Relaxed structures: amorphous In45Sn38Si17 oxide

A learned potential made each cell by melting and quenching, and DFT then relaxed it at 0 K.

A cell of the glass, with its volume free (In16O64Si6Sn14), relaxed in r2SCAN+rVV10:
100
Lattice="10.8634 0 0 0 10.8634 0 0 0 10.8634" pbc="T T T"
In 1.168 4.708 0.066
O 2.948 5.803 0.081
In 7.849 2.497 0.159
O 4.151 8.871 0.513
O 4.018 3.499 0.582
O 8.48 4.459 0.708
Sn 7.792 10.301 0.863
Si 0.835 8.522 1.117
O 5.931 0.177 1.174
In 1.331 1.022 1.196
O 10.143 7.84 1.286
O 3.363 0.928 1.455
O 8.796 1.138 1.566
O 6.489 3.015 1.639
O 0.708 10.042 1.599
Sn 3.777 5.101 1.835
O 5.72 5.92 1.904
O 1.704 4.659 2.049
O 1.784 7.624 2.033
In 4.997 1.844 2.475
Sn 7.348 4.669 2.472
O 7.514 9.02 2.468
O 0.616 2.021 2.907
In 5.698 7.92 2.854
O 8.532 6.192 3.108
O 3.737 3.502 3.233
In 9.287 8.247 3.299
O 8.938 3.632 3.364
Sn 9.41 1.71 3.478
O 3.602 6.287 3.509
O 4.106 9.077 3.561
Sn 1.733 3.517 3.676
O 9.568 10.544 3.907
In 2.244 7.965 3.963
O 6.26 4.038 4.144
O 4.524 0.897 4.228
O 2.121 10.471 4.287
O 7.487 1.457 4.373
O 0.181 8.439 4.482
O 6.205 6.788 4.627
Si 3.777 10.373 4.571
O 0.427 4.58 4.714
In 4.704 5.266 4.941
In 9.284 5.286 4.859
O 6.597 9.177 5.298
Sn 0.341 10.612 5.262
O 10.429 1.684 5.391
O 8.657 7.537 5.355
O 2.734 3.991 5.598
In 7.877 10.674 5.565
Sn 6.834 2.833 5.706
Si 7.047 7.685 5.694
O 1.994 7.024 5.921
O 4.014 9.834 6.064
O 8.374 4.005 6.239
O 9.574 10.075 6.543
O 5.451 4.062 6.626
Sn 1.162 4.953 6.597
In 10.539 7.974 6.582
O 5.435 1.462 6.739
O 10.31 5.927 6.706
O 4.398 6.427 6.719
In 3.785 2.678 6.829
O 1.088 9.595 6.848
O 2.279 1.298 7.123
O 7.861 1.53 7.128
Si 2.975 6.935 7.236
In 9.616 2.678 7.345
O 6.872 7.204 7.252
In 2.895 10.213 7.708
O 0.615 3.482 7.843
O 7.418 9.964 7.961
In 5.871 5.554 8.137
O 2.214 5.779 8.109
O 3.012 8.194 8.266
Sn 6.333 0.791 8.396
O 9.792 8.331 8.527
O 10.507 1.091 8.554
Sn 9.367 10.337 8.601
Sn 1.497 1.925 8.882
O 3.29 3.203 8.878
In 6.248 8.463 8.896
O 4.946 10.177 8.948
O 8.836 3.525 9.264
O 5.859 4.015 9.474
O 5.012 6.932 9.478
O 8.039 6.199 9.578
O 2.441 0.268 9.73
O 7.718 0.784 9.889
O 5.107 1.658 9.886
Si 4.549 3.216 9.962
Si 8.924 4.93 10.06
O 10.392 5.68 10.194
Sn 3.207 7.603 10.211
Sn 9.241 7.742 10.331
O 1.291 8.231 10.438
O 9.519 9.876 10.582
O 0.979 2.629 10.696
O 7.355 8.563 10.66
Sn 4.255 10.795 10.848

A cell of the glass, with its volume free (In16O62Si6Sn13), relaxed in r2SCAN+rVV10:
97
Lattice="10.798 0 0 0 10.798 0 0 0 10.798" pbc="T T T"
O 3.092 6.271 0.178
In 7.306 8.433 0.422
Sn 1.354 4.987 0.563
O 4.133 2.721 0.788
O 8.269 6.618 0.765
O 0.034 3.322 0.914
O 0.257 6.577 0.897
In 0.098 10.389 1.101
Sn 3.487 0.959 1.485
O 5.88 4.818 1.509
O 5.103 10.714 1.634
O 5.692 7.623 1.67
O 8.221 3.767 1.753
Sn 3.799 7.005 1.911
O 1.719 0.432 2.143
O 7.435 9.625 2.093
O 9.777 0.885 2.401
O 2.484 5.056 2.391
In 9.587 7.021 2.35
O 2.669 8.449 2.481
Sn 9.77 2.827 2.655
In 4.225 3.792 2.741
Si 7.03 4.449 2.654
O 10.527 8.95 2.651
Si 6.132 10.36 2.813
O 3.653 1.86 3.277
O 7.596 5.776 3.371
O 0.776 3.178 3.48
In 8.91 10.133 3.502
O 6.981 0.721 3.573
O 6.111 3.519 3.614
Sn 6.473 7.459 3.597
O 4.65 6.281 3.669
O 10.537 5.929 3.809
O 5.574 9.283 3.901
O 8.407 8.043 4.029
In 1.391 8.502 4.046
In 1.787 1.439 4.15
Sn 1.402 4.907 4.329
O 8.754 3.047 4.353
O 0.956 10.448 4.847
O 3.025 3.794 5.001
O 2.293 6.571 4.957
In 6.748 2.105 5.086
O 9.086 10.497 5.516
In 9.445 6.782 5.561
Sn 4.125 6.956 5.613
O 6.098 7.344 5.596
O 0.035 1.754 5.682
O 0.225 8.073 5.705
Si 10.605 0.159 5.937
O 3.229 1.292 5.906
O 3.221 8.804 5.865
O 0.39 4.639 6.091
O 6.031 0.241 6.219
Si 3.719 2.882 6.189
O 5.288 3.033 6.23
Sn 9.554 3.322 6.226
O 8.492 5.087 6.308
In 7.366 9.502 6.611
Sn 4.169 10.475 6.711
O 7.944 2.293 6.799
O 8.234 7.756 7.052
O 4.749 5.897 7.224
In 6.921 6.109 7.29
In 1.414 8.344 7.355
O 0.167 10.423 7.409
O 3.032 3.264 7.639
O 5.181 9.057 7.756
O 10.522 2.907 8.037
In 1.245 4.465 7.994
O 2.618 10.169 8.016
O 2.235 6.442 8.128
O 8.194 10.568 8.25
In 7.03 1.477 8.455
O 10.529 8.051 8.552
O 4.996 1.307 8.658
O 7.895 5.824 9.101
Sn 3.929 5.953 9.124
Sn 9.917 9.972 9.064
Si 5.158 8.861 9.372
Sn 3.894 2.706 9.549
O 5.124 4.353 9.463
O 5.381 7.254 9.609
Si 2.556 10.236 9.637
O 10.717 4.906 9.671
O 7.902 2.889 9.84
Sn 9.91 2.868 9.918
O 2.349 4.026 9.877
In 9.699 6.764 9.921
O 6.349 9.694 10.006
O 3.73 9.212 10.105
O 1.124 9.727 10.143
O 10.152 0.893 10.217
O 2.834 0.929 10.256
In 6.982 4.721 10.54
O 9.337 9.045 10.767

A cell of the glass, with its volume free (In16O64Si6Sn14), relaxed in r2SCAN+rVV10:
100
Lattice="10.8331 0 0 0 10.8331 0 0 0 10.8331" pbc="T T T"
In 0.671 3.998 0.097
O 10.612 9.995 0.164
O 3.847 10.05 0.189
O 7.029 10.749 0.336
In 10.395 1.126 0.552
O 4.176 2.333 0.612
O 4.733 4.85 0.834
Sn 3.223 6.416 0.922
In 9.29 6.806 0.988
O 2.373 8.241 1.281
O 9.892 4.667 1.415
O 1.768 5.201 1.431
O 7.456 5.646 1.433
O 0.945 2.388 1.471
O 8.725 1.716 1.613
Si 4.629 3.433 1.666
Sn 8.103 3.599 1.895
O 1.84 10.635 1.855
O 8.216 8.314 2.091
In 6.336 7.393 2.234
Sn 3.792 9.734 2.201
In 7.964 10.534 2.153
O 6.076 3.147 2.437
O 10.709 7.169 2.471
O 4.341 6.845 2.553
O 5.703 9.38 2.718
O 3.557 3.397 2.875
In 0.883 8.995 2.862
Sn 2.075 1.868 3.019
O 9.946 10.301 2.967
O 3.834 0.742 3.057
In 0.481 5.133 3.157
O 8.655 3.875 3.738
O 7.012 0.594 3.804
O 2.903 9.02 3.937
In 9.167 7.509 3.955
In 5.269 1.903 4.054
O 1.068 3.344 4.141
O 7.261 6.648 4.137
O 1.15 0.531 4.402
O 1.996 6.073 4.574
In 3.749 7.128 4.572
O 10.097 5.813 4.83
O 0.174 8.506 4.912
Sn 10.1 10.641 4.928
O 8.461 9.177 4.994
Sn 6.479 9.855 4.96
O 3.3 2.103 5.181
O 5.541 8.101 5.172
In 2.878 10.729 5.367
O 9.45 1.619 5.514
Sn 8.31 3.352 5.549
O 4.911 0.173 5.558
Si 6.568 6.652 5.631
O 6.248 2.762 5.73
O 5.092 5.836 5.72
Sn 2.072 3.46 5.877
Sn 0.627 6.732 5.975
O 7.355 5.093 6.227
O 7.239 10.548 6.697
O 1.021 4.835 6.866
O 2.168 9.742 6.928
O 10.242 10.292 6.945
O 7.135 7.487 6.969
Sn 5.61 4.376 7.09
In 5.766 1.132 7.235
O 3.567 4.203 7.19
O 2.276 7.105 7.215
In 8.684 8.928 7.241
O 1.416 2.05 7.34
O 9.174 3.253 7.38
O 10.017 7.053 7.48
In 10.203 1.4 7.631
Si 2.71 8.602 7.901
O 4.303 8.67 8.002
O 6.42 2.932 8.31
Sn 2.288 5.312 8.44
O 3.853 1.524 8.452
O 5.748 5.651 8.667
Si 2.32 1.964 8.753
In 5.953 7.879 8.767
O 5.981 0.031 8.962
Si 9.865 6.292 8.955
O 8.494 0.94 9.091
O 7.775 9.081 9.133
Sn 8.308 3.178 9.174
O 8.576 5.266 9.272
O 1.84 8.601 9.252
O 2.185 3.467 9.443
O 0.423 5.496 9.351
Si 7.462 10.601 9.622
O 1.6 0.878 9.723
O 3.302 6.267 9.802
O 10.164 2.677 9.876
O 9.684 7.479 10.009
In 4.804 0.876 10.33
Sn 6.366 5.357 10.532
Sn 1.751 9.873 10.703
O 7.193 3.493 10.813
O 5.898 7.301 10.828

A cell of the glass, with its volume free (In16O62Si6Sn13), relaxed in r2SCAN+rVV10:
97
Lattice="10.6688 0 0 0 10.6688 0 0 0 10.6688" pbc="T T T"
O 0.744 6.025 0.103
O 7.282 3.07 0.174
O 6.485 7.36 0.293
Sn 8.758 1.822 0.381
Sn 2.933 1.886 0.39
O 4.089 3.574 0.509
O 1.721 8.75 0.616
In 10.178 8.39 1.068
O 4.345 9.323 1.103
O 1.653 3.157 1.231
In 5.799 0.245 1.273
O 8.293 6.089 1.343
In 2.206 6.71 1.332
O 9.754 3.399 1.488
O 7.884 0.564 1.634
Si 2.772 9.503 1.618
O 2.515 0.436 1.724
Si 7.196 7.25 1.759
O 8.115 8.595 2.054
O 5.498 2.02 2.325
O 0.235 7.086 2.565
O 10.59 9.849 2.62
In 4.215 3.729 2.7
O 3.232 5.615 2.673
In 9.456 5.235 2.842
O 6.185 6.868 2.966
O 2.635 8.559 2.979
In 0.837 2.652 3.051
O 7.528 4.184 3.196
Sn 8.713 10.176 3.367
In 7.092 2.253 3.651
O 2.903 2.455 3.705
O 9.024 1.502 3.845
O 0.331 4.42 3.891
O 6.803 10.505 3.983
Sn 0.71 8.508 4.066
In 3.662 6.823 4.271
O 4.284 10.472 4.258
Sn 6.826 5.567 4.447
O 4.896 4.804 4.483
O 0.775 1.261 4.564
O 8.719 6.236 4.581
O 9.505 8.976 4.822
Sn 2.675 0.75 4.86
Si 5.635 0.197 5.1
O 1.688 6.978 5.058
O 5.638 1.885 5.196
O 1.746 9.639 5.456
In 9.9 1.853 5.791
In 0.702 5.236 5.792
O 6.504 7.098 5.778
O 7.03 4.143 6.002
O 4.103 7.863 6.053
In 8.598 7.612 6.246
In 4.879 3.6 6.304
O 2.189 3.851 6.293
O 9.694 3.942 6.335
O 8.119 1.198 6.485
O 5.738 10.18 6.531
O 3.264 1.21 6.745
O 10.432 6.791 6.904
Si 5.312 7.087 6.887
Si 8.283 4.382 7.061
O 4.643 5.609 7.096
In 2.288 8.374 7.111
O 0.424 1.383 7.487
O 8.508 9.205 7.505
O 8.052 5.862 7.665
Sn 2.11 2.553 7.781
Si 7.66 1.695 7.91
In 4.663 0.216 8.142
O 2.023 6.532 8.148
O 6.054 1.818 8.156
O 8.095 3.235 8.211
O 4.055 3.275 8.286
O 5.828 7.651 8.303
O 0.719 8.964 8.458
O 3.626 9.225 8.728
Sn 0.128 6.767 8.867
In 3.566 5.304 8.955
Sn 0.398 0.154 9.104
O 8.245 0.837 9.177
O 1.796 3.89 9.254
O 9.715 4.959 9.33
Sn 8.122 9.353 9.35
O 2.225 1.059 9.369
O 5.841 4.964 9.466
Sn 5.585 3.056 9.835
In 7.731 5.721 9.85
O 9.148 7.588 9.896
Sn 4.884 8.225 10.006
O 6.304 9.804 10.031
O 10.512 1.937 10.14
O 4.71 1.179 10.303
O 3.71 6.702 10.499
O 9.744 10.074 10.481
Sn 0.294 3.988 10.564

A cell of the glass, with its volume free (In16O64Si6Sn14), relaxed in r2SCAN+rVV10:
100
Lattice="10.9244 0 0 0 10.9244 0 0 0 10.9244" pbc="T T T"
Sn 2.504 9.868 0.002
O 9.636 7.254 0.332
O 8.997 9.926 0.316
O 2.076 7.811 0.535
O 9.946 1.406 0.555
O 4.133 5.364 0.567
Si 10.366 10.743 0.626
Si 5.67 8.96 0.681
In 0.309 3.14 0.753
O 2.889 0.985 0.862
O 7.449 3.03 1.085
O 6.631 5.548 1.243
O 0.733 5.16 1.321
Sn 6.759 1.152 1.557
O 6.261 10.101 1.71
O 5.017 8.078 1.88
In 9.145 8.401 1.912
O 2.74 9.819 1.999
O 10.631 10.157 2.136
O 9.212 5.275 2.328
In 4.699 6.088 2.438
Si 10.724 5.708 2.546
Sn 1.923 8.094 2.553
O 5.218 1.551 2.651
O 0.178 2.6 2.697
O 10.91 7.335 2.71
Sn 3.332 0.813 2.832
Sn 7.463 4.469 2.752
O 8.14 0.662 2.944
O 2.761 6.381 3.185
O 3.083 2.802 3.418
O 5.532 4.473 3.438
O 7.854 8.38 3.393
In 10.355 0.805 3.527
Sn 6.056 9.154 3.601
O 1.549 0.598 3.872
O 8.223 3.03 3.932
O 0.302 5.101 4.018
O 4.29 10.327 4.035
Sn 1.32 3.239 4.244
O 5.574 7.338 4.378
O 1.811 8.498 4.474
O 7.657 5.52 4.744
Sn 7.666 1.258 4.868
In 4.38 3.654 4.986
In 1.606 6.468 5.183
O 6.626 10.422 5.156
O 9.386 0.268 5.309
O 10.772 2.501 5.344
O 5.791 2.084 5.446
Si 6.409 6.377 5.411
In 9.16 3.936 5.523
O 2.407 4.37 5.543
In 2.029 10.262 5.48
Sn 4.864 0.278 5.847
O 3.096 1.292 5.891
O 5.224 5.457 6.091
O 0.025 7.675 6.227
O 8.109 2.381 6.635
O 7.135 7.175 6.649
O 3.871 9.6 6.555
In 9.163 7.053 6.835
O 10.019 5.129 6.865
O 2.539 6.907 6.956
In 10.325 1.073 7.054
O 0.785 10.402 7.101
O 4.276 3.533 7.379
In 2.618 2.273 7.65
In 6.179 2.577 7.681
O 5.312 0.624 7.805
Sn 3.938 5.693 7.767
In 1.138 8.379 7.869
O 0.628 2.583 7.958
O 6.648 9.322 8.323
Sn 4.572 9.573 8.43
In 0.262 4.58 8.472
O 4.632 7.547 8.49
O 9.065 0.789 8.769
O 9.485 8.714 8.834
O 2.351 5.015 8.901
O 8.554 6.382 8.915
In 6.619 7.142 8.878
O 5.549 5.295 9.032
O 2.611 9.319 9.021
O 0.238 6.736 9.14
O 7.12 3.375 9.342
O 3.049 1.247 9.352
Sn 8.042 10.081 9.487
Si 9.697 7.282 9.692
Sn 8.582 2.3 10.133
O 10.006 3.733 10.079
O 7.179 0.778 10.535
O 4.597 9.697 10.591
O 0.647 10.43 10.563
Si 3.262 2.14 10.677
O 6.862 8.336 10.726
O 4.8 2.623 10.817
Sn 5.794 4.335 10.777
O 2.176 3.327 10.887
In 2.24 5.765 10.867

A cell of the glass, with its volume free (In16O62Si6Sn13), relaxed in r2SCAN+rVV10:
97
Lattice="10.77 0 0 0 10.77 0 0 0 10.77" pbc="T T T"
O 10.466 9.336 0.013
O 0.114 6.38 0.087
O 2.877 8.043 0.282
O 8.163 1.174 0.359
Sn 1.412 1.934 0.374
O 1.088 4.016 0.403
In 8.816 6.115 0.669
O 4.923 6.401 0.851
O 4.682 10.407 1.05
O 4.887 3.732 1.129
In 0.905 8.084 1.182
In 8.929 9.922 1.193
Sn 9.098 2.708 1.429
Sn 4.596 8.486 1.429
O 10.447 1.177 1.55
In 6.214 1.174 1.605
Si 4.485 5.129 1.825
O 9.354 7.905 1.893
O 2.93 5.43 2.046
O 2.054 2.231 2.232
O 7.429 2.767 2.499
In 1.404 4.321 2.622
O 8.088 5.651 2.555
O 7.649 10.611 2.566
O 10.166 3.803 2.833
O 6.061 8.18 2.817
O 0.931 9.373 2.945
O 3.466 8.205 3.059
In 0.874 0.693 3.243
O 0.586 6.672 3.219
O 5.267 5.376 3.263
O 5.244 0.993 3.381
Sn 9.332 6.812 3.623
In 7.036 4.331 3.827
Si 4.093 1.424 4.344
Sn 4.92 7.226 4.267
Sn 1.811 8.071 4.279
In 6.992 9.734 4.256
O 2.63 0.674 4.401
O 3.817 3.045 4.449
O 10.413 1.488 4.67
O 1.447 4.189 4.836
O 8.153 7.912 4.836
In 10.161 3.552 4.998
O 3.137 6.661 4.991
O 8.898 5.325 5.079
O 5.462 8.865 5.348
O 7.613 0.531 5.602
O 6.443 3.401 5.608
Si 2.791 3.624 5.57
O 4.572 0.889 5.847
O 6.018 6.177 5.762
O 2.547 9.129 5.823
O 10.282 9.436 5.876
O 0.709 7.159 5.981
In 9.605 0.584 6.387
Sn 2.581 0.218 6.451
O 2.365 2.391 6.549
O 3.477 4.704 6.587
Sn 7.857 6.78 6.555
Sn 6.313 1.629 6.689
Si 10.637 8.267 6.926
O 9.987 2.865 6.955
In 2.41 6.553 6.974
Sn 5.56 4.665 7.092
In 5.029 9.11 7.323
O 0.901 0.573 7.474
O 9.437 7.358 7.53
O 7.515 5.109 7.656
O 5.104 2.847 7.8
O 3.931 7.44 7.925
O 6.822 8.057 7.912
O 6.165 0.018 7.974
In 1.047 2.671 8.117
O 3.509 10.338 8.1
O 7.677 2.205 8.188
O 0.799 8.677 8.2
O 9.228 10.653 8.386
In 8.894 3.84 8.575
O 0.151 4.567 8.747
O 5.016 5.201 9.032
Sn 0.327 10.375 9.216
Sn 7.54 0.561 9.325
O 2.258 5.755 9.311
Si 6.928 8.129 9.561
O 0.007 1.755 9.7
O 2.837 2.357 9.68
Sn 3.96 6.769 9.804
In 4.733 3.299 9.859
In 3.915 0.235 9.976
O 5.337 8.344 10.025
Si 0.904 5.203 10.057
O 7.576 6.791 10.07
O 7.57 9.479 10.244
O 5.687 1.456 10.288
O 1.897 0.016 10.575
O 8.842 4.072 10.735
